Relaxed point defects in AlGe (P-1)

Each is one defect in a periodic cell, named by the atoms that it adds and removes. Nearby atoms may have rearranged, and its site needn't be the most stable one. Unless it was free, the lattice is the bulk crystal's, which may come from another functional.

Sb in place of one Al atom (Al23Ge24Sb), relaxed in r2SCAN:
48
Lattice="-2.5653 8.7606 5.3759 -8.0952 -5.0695 -5.3985 -2.7351 -1.0247 10.7525" pbc="T T T"
Al -6.06 -0.817 -1.633
Al -7.8 -4.475 -1.197
Ge -8.155 0.421 -1.184
Ge -5.626 -3.11 -0.81
Ge -8.813 -0.425 1.129
Ge -6.731 3.257 1.148
Ge -4.569 -0.356 1.192
Al -8.829 -2.884 1.506
Al -6.695 0.826 1.725
Al -2.408 0.892 1.679
Sb -9.107 4.446 1.727
Al -10.626 -3.226 3.586
Al -2.169 4.179 3.7
Al -6.304 -3.246 3.756
Al -8.466 0.427 3.831
Al -4.163 0.507 3.804
Al -6.357 4.17 3.815
Ge -10.495 -5.661 3.994
Ge -8.448 -2.039 4.175
Ge -4.17 -1.953 4.157
Ge -6.288 1.73 4.244
Ge -10.524 1.788 4.158
Ge -1.933 1.758 4.187
Ge -4.219 5.467 4.228
Ge -3.164 8.214 6.146
Ge -11.338 0.901 6.409
Ge -2.879 0.876 6.431
Ge -9.153 -2.719 6.518
Ge -7.074 0.858 6.512
Ge -4.967 4.631 6.532
Ge -9.277 4.576 6.628
Al -7.071 5.938 6.927
Al -11.272 -1.509 6.969
Al -9.158 2.121 6.98
Al -4.936 2.188 6.976
Al -2.805 5.906 7.014
Al -6.936 -1.553 7.092
Al -10.988 1.804 8.984
Al -4.568 -1.892 9.076
Al -6.752 1.831 9.089
Al -4.62 5.573 9.106
Ge -6.636 -0.589 9.61
Ge -8.86 3.072 9.585
Ge -4.597 3.126 9.553
Ge -5.304 2.266 11.847
Ge -7.477 5.937 11.824
Al -5.356 7.205 12.336
Al -7.351 3.558 12.459

Sb in place of one Ge atom (Al24Ge23Sb), relaxed in r2SCAN:
48
Lattice="-2.5653 8.7606 5.3759 -8.0952 -5.0695 -5.3985 -2.7351 -1.0247 10.7525" pbc="T T T"
Al -8.254 -4.64 -1.868
Al -6.066 -0.707 -1.749
Ge -8.19 0.439 -1.176
Sb -6.027 -3.304 -1.149
Ge -8.806 -0.473 1.127
Ge -4.609 -0.466 1.142
Ge -6.809 3.247 1.131
Al -8.958 4.492 1.293
Al -6.675 0.818 1.643
Al -2.486 0.835 1.621
Al -8.698 -2.885 1.708
Al -10.555 -3.189 3.724
Al -8.527 0.503 3.673
Al -4.285 0.511 3.689
Al -6.361 4.123 3.65
Al -2.218 4.194 3.703
Al -6.283 -3.167 3.87
Ge -10.465 -5.628 4.188
Ge -8.398 -1.904 4.247
Ge -6.377 1.733 4.231
Ge -10.598 1.761 4.21
Ge -2.142 1.771 4.21
Ge -4.296 5.463 4.217
Ge -4.114 -1.891 4.278
Ge -9.149 -2.805 6.513
Ge -11.265 0.92 6.528
Ge -7.002 0.901 6.546
Ge -2.749 0.934 6.541
Ge -4.967 4.604 6.532
Ge -3.022 8.241 6.465
Ge -9.16 4.601 6.733
Al -11.232 -1.518 6.99
Al -6.958 -1.54 6.961
Al -9.098 2.146 7.045
Al -4.849 2.182 7.049
Al -2.806 5.833 7.049
Al -7.007 5.897 7.164
Al -4.526 -1.882 9.129
Al -6.688 1.831 9.107
Al -10.933 1.851 9.115
Al -4.638 5.553 9.102
Ge -6.618 -0.607 9.599
Ge -8.764 3.124 9.609
Ge -4.551 3.13 9.609
Ge -5.269 2.241 11.896
Ge -7.421 5.957 11.932
Al -7.363 3.511 12.314
Al -5.265 7.258 12.377

P in place of one Al atom (Al23Ge24P), relaxed in r2SCAN:
48
Lattice="-2.5653 8.7606 5.3759 -8.0952 -5.0695 -5.3985 -2.7351 -1.0247 10.7525" pbc="T T T"
Al -6.056 -0.883 -1.623
Al -7.632 -4.457 -1.484
Ge -8.143 0.392 -1.208
Ge -5.632 -3.149 -0.757
Ge -8.815 -0.414 1.127
Ge -4.572 -0.28 1.219
Ge -7.007 3.369 1.229
Al -8.801 -2.868 1.522
Al -6.741 0.902 1.74
Al -2.357 0.896 1.666
P -9.154 4.474 1.676
Al -10.631 -3.255 3.587
Al -2.172 4.158 3.708
Al -6.278 -3.255 3.755
Al -4.096 0.528 3.84
Al -8.439 0.374 3.887
Al -6.368 4.156 3.867
Ge -10.456 1.804 4.141
Ge -4.141 -1.936 4.192
Ge -1.828 1.739 4.166
Ge -4.216 5.462 4.235
Ge -8.448 -2.105 4.252
Ge -6.255 1.706 4.281
Ge -2.921 8.364 6.189
Ge -11.293 0.886 6.387
Ge -2.837 0.891 6.407
Ge -9.237 -2.925 6.57
Ge -7.068 0.854 6.554
Ge -4.963 4.684 6.561
Ge -9.26 4.6 6.685
Al -11.308 -1.553 6.939
Al -7.089 5.993 6.929
Al -7.02 -1.598 7.033
Al -9.148 2.151 7.007
Al -4.924 2.209 6.972
Al -2.778 5.972 6.995
Al -4.612 -1.93 8.941
Al -11.016 1.787 8.985
Al -4.576 5.597 9.121
Al -6.775 1.823 9.156
Ge -2.473 -0.639 9.305
Ge -6.644 -0.619 9.599
Ge -4.606 3.133 9.556
Ge -8.908 3.074 9.664
Ge -5.386 2.268 11.848
Ge -7.511 5.934 11.823
Al -5.339 7.195 12.241
Al -7.471 3.551 12.429

P in place of one Ge atom (Al24Ge23P), relaxed in r2SCAN:
48
Lattice="-2.5653 8.7606 5.3759 -8.0952 -5.0695 -5.3985 -2.7351 -1.0247 10.7525" pbc="T T T"
Al -8.098 -4.537 -1.751
Al -6.063 -0.983 -1.7
P -6.038 -3.371 -1.202
Ge -8.136 0.351 -1.177
Ge -8.803 -0.449 1.148
Ge -6.762 3.266 1.123
Ge -4.584 -0.439 1.167
Al -8.874 4.538 1.413
Al -8.693 -2.881 1.638
Al -6.663 0.839 1.673
Al -2.444 0.845 1.664
Al -10.545 -3.243 3.705
Al -8.48 0.501 3.725
Al -4.246 0.556 3.736
Al -6.548 4.23 3.651
Al -2.255 4.227 3.698
Al -6.272 -3.18 3.881
Ge -10.456 -5.69 4.208
Ge -8.398 -1.931 4.203
Ge -10.54 1.809 4.227
Ge -6.351 1.815 4.228
Ge -2.07 1.808 4.23
Ge -4.386 5.471 4.22
Ge -4.103 -1.871 4.28
Ge -9.148 -2.803 6.482
Ge -11.292 0.9 6.504
Ge -7.045 0.912 6.524
Ge -2.772 0.928 6.53
Ge -9.112 4.674 6.548
Ge -2.939 8.303 6.542
Ge -4.939 4.634 6.572
Al -11.239 -1.545 6.975
Al -6.987 -1.528 6.996
Al -9.131 2.208 6.954
Al -4.88 2.188 7.024
Al -2.785 5.88 7.095
Al -6.995 5.92 7.172
Al -4.542 -1.877 9.105
Al -10.922 1.779 9.077
Al -6.707 1.808 9.107
Al -4.601 5.565 9.173
Ge -8.788 3.11 9.544
Ge -6.668 -0.65 9.589
Ge -4.543 3.106 9.59
Ge -5.281 2.239 11.88
Ge -7.469 5.947 11.91
Al -5.297 7.24 12.342
Al -7.357 3.514 12.386

Ga in place of one Al atom (Al23GaGe24), relaxed in r2SCAN:
48
Lattice="-2.5653 8.7606 5.3759 -8.0952 -5.0695 -5.3985 -2.7351 -1.0247 10.7525" pbc="T T T"
Al -8.062 -4.564 -1.677
Al -6.031 -0.861 -1.645
Ge -8.118 0.415 -1.167
Ge -5.92 -3.287 -1.123
Ge -8.836 -0.437 1.129
Ge -4.592 -0.418 1.144
Ge -6.777 3.293 1.154
Al -8.753 -2.87 1.631
Al -6.69 0.852 1.639
Al -2.428 0.852 1.647
Ga -8.858 4.555 1.629
Al -10.568 -3.235 3.701
Al -6.315 -3.233 3.718
Al -8.489 0.472 3.722
Al -4.235 0.491 3.733
Al -2.172 4.201 3.733
Al -6.404 4.197 3.776
Ge -10.487 -5.671 4.179
Ge -8.408 -1.966 4.218
Ge -4.163 -1.946 4.218
Ge -10.573 1.758 4.195
Ge -6.331 1.754 4.224
Ge -2.071 1.767 4.219
Ge -4.248 5.486 4.234
Ge -9.125 -2.809 6.518
Ge -11.286 0.901 6.489
Ge -7.048 0.901 6.518
Ge -2.806 0.915 6.511
Ge -9.234 4.612 6.527
Ge -4.989 4.625 6.521
Ge -2.905 8.342 6.495
Al -11.215 -1.533 7
Al -6.965 -1.532 7.023
Al -9.132 2.179 7.016
Al -4.897 2.188 7.016
Al -7.082 5.902 7
Al -2.827 5.909 7.013
Al -4.54 -1.875 9.071
Al -10.961 1.82 9.069
Al -6.716 1.833 9.1
Al -4.636 5.547 9.1
Ge -6.617 -0.599 9.598
Ge -8.812 3.096 9.602
Ge -4.56 3.112 9.6
Ge -5.276 2.259 11.897
Ge -7.443 5.96 11.887
Al -7.358 3.539 12.423
Al -5.285 7.24 12.381

Ga in place of one Ge atom (Al24GaGe23), relaxed in r2SCAN:
48
Lattice="-2.5653 8.7606 5.3759 -8.0952 -5.0695 -5.3985 -2.7351 -1.0247 10.7525" pbc="T T T"
Al -6.056 -0.817 -1.654
Al -8.066 -4.563 -1.542
Ge -8.153 0.446 -1.16
Ga -5.909 -3.214 -1.117
Ge -8.827 -0.441 1.128
Ge -4.565 -0.434 1.123
Ge -6.756 3.265 1.135
Al -6.666 0.833 1.645
Al -8.76 -2.868 1.663
Al -2.401 0.839 1.673
Al -8.819 4.547 1.797
Al -6.356 -3.25 3.584
Al -10.585 -3.227 3.71
Al -8.511 0.474 3.71
Al -4.268 0.456 3.706
Al -6.433 4.199 3.708
Al -2.184 4.192 3.717
Ge -10.511 -5.656 4.212
Ge -8.42 -1.963 4.222
Ge -4.224 -1.984 4.179
Ge -10.62 1.737 4.207
Ge -6.346 1.759 4.212
Ge -2.117 1.755 4.229
Ge -4.262 5.479 4.222
Ge -9.084 -2.83 6.528
Ge -11.284 0.885 6.504
Ge -7.036 0.896 6.502
Ge -2.808 0.907 6.517
Ge -9.301 4.554 6.453
Ge -4.975 4.618 6.499
Ge -2.864 8.352 6.531
Al -7.13 5.856 6.793
Al -11.171 -1.539 7.034
Al -6.942 -1.533 7.043
Al -4.889 2.191 7.025
Al -2.824 5.917 7.02
Al -9.131 2.155 7.059
Al -4.554 -1.877 9.075
Al -10.988 1.843 9.081
Al -6.728 1.848 9.075
Al -4.683 5.543 9.055
Ge -6.626 -0.571 9.594
Ge -8.825 3.113 9.605
Ge -4.578 3.122 9.606
Ge -5.237 2.249 11.898
Ge -7.415 5.961 11.877
Al -7.332 3.528 12.41
Al -5.273 7.24 12.423
